Relaxed structures from a DFT study of the gas-phase reaction Ru(cyclo[CHCHCHCHN])(EtCp) + SiF(OSiH3)3 → Ru(EtCp)F + Si(OSiH3)3(cyclo[NCHCHCHCH]); second reactant: a molecular model of a fluoride, surface modeled: silica

They can include metastable forms and fragments. Learned potentials proposed many of the starting structures.

A free molecule (11 C, 13 H, 1 N and 1 Ru atoms, singlet), relaxed in ωB97X-D3(BJ):
26
pbc="F F F"
Ru 0.418 -0.631 -0.304
C -1.733 2.26 0.424
H -1.969 1.544 -0.377
H -1.043 3.018 0.019
H -2.659 2.78 0.716
C -1.122 1.53 1.619
H -0.917 2.246 2.435
H -1.848 0.805 2.021
C 0.152 0.793 1.303
C 0.544 -0.475 1.846
H -0.044 -1.07 2.544
C 1.829 -0.82 1.316
H 2.395 -1.723 1.539
C 2.242 0.239 0.446
H 3.178 0.283 -0.108
C 1.211 1.234 0.441
H 1.23 2.165 -0.123
C 0.643 -1.424 -2.328
H 1.555 -1.383 -2.922
C 0.222 -2.476 -1.46
H 0.743 -3.409 -1.251
C -1.046 -2.07 -0.945
H -1.706 -2.617 -0.274
N -1.419 -0.843 -1.452
C -0.395 -0.446 -2.286
H -0.46 0.49 -2.838

A free molecule (7 C, 1 F, 9 H and 1 Ru atoms, singlet), relaxed in ωB97X-D3(BJ):
18
pbc="F F F"
Ru 0.124 0.247 1.67
C 1.86 -0.082 -1.442
H 2.371 0.167 -0.498
H 2.471 0.289 -2.279
H 1.816 -1.179 -1.527
C 0.465 0.54 -1.476
H 0.543 1.639 -1.458
H -0.048 0.281 -2.42
C -0.412 0.117 -0.331
C -0.471 -1.184 0.286
H 0.131 -2.051 0.015
C -1.448 -1.14 1.338
H -1.696 -1.96 2.012
C -2.001 0.17 1.379
H -2.74 0.532 2.094
C -1.36 0.948 0.366
H -1.54 2.004 0.163
F 1.936 0.662 2.108

The reactants' complex (11 C, 1 F, 22 H, 1 N, 3 O, 1 Ru and 4 Si atoms, singlet), relaxed in ωB97X-D3(BJ):
43
pbc="F F F"
Ru -2.021 -0.075 -0.97
C 0.823 -2.794 -1.398
H 1.844 -3.081 -1.105
H 0.2 -2.817 -0.492
H 0.448 -3.555 -2.101
C 0.819 -1.403 -2.026
H 1.315 -0.684 -1.358
H 1.412 -1.414 -2.957
C -0.553 -0.882 -2.362
C -1.764 -1.639 -2.452
H -1.865 -2.703 -2.243
C -2.824 -0.761 -2.847
H -3.865 -1.041 -3.004
C -2.267 0.547 -3.019
H -2.813 1.441 -3.318
C -0.874 0.475 -2.707
H -0.168 1.306 -2.715
C -3.331 1.014 0.417
H -4.173 1.639 0.126
C -3.361 -0.374 0.754
H -4.23 -1.028 0.775
C -2.031 -0.741 1.081
H -1.631 -1.687 1.432
N -1.206 0.366 0.957
C -1.984 1.436 0.552
H -1.539 2.419 0.429
F 0.709 -1.114 1.304
Si 0.731 0.509 1.456
O 0.865 1.493 0.135
Si 2.242 2.21 -0.411
H 3.274 1.216 -0.802
H 1.842 2.953 -1.639
H 2.803 3.177 0.562
O 2.394 0.558 1.836
Si 3.547 -0.598 1.875
H 4.855 0.065 2.116
H 3.301 -1.582 2.963
H 3.623 -1.335 0.583
O 0.198 1.155 2.872
Si 1.127 1.698 4.121
H 0.181 2.185 5.159
H 1.955 0.616 4.711
H 1.996 2.828 3.707
